Relaxed structures: bilayer NiS

The layers stand free in vacuum.

One layer alone (2 Ni and 2 S atoms), relaxed in r2SCAN+rVV10:
4
Lattice="3.5534 0 0 -1.7767 3.0773 0 0 0 25.92" pbc="T T F"
S 1.777 1.026 14.363
Ni 0 0 15.092
Ni 1.777 1.026 16.583
S 0 0 17.31
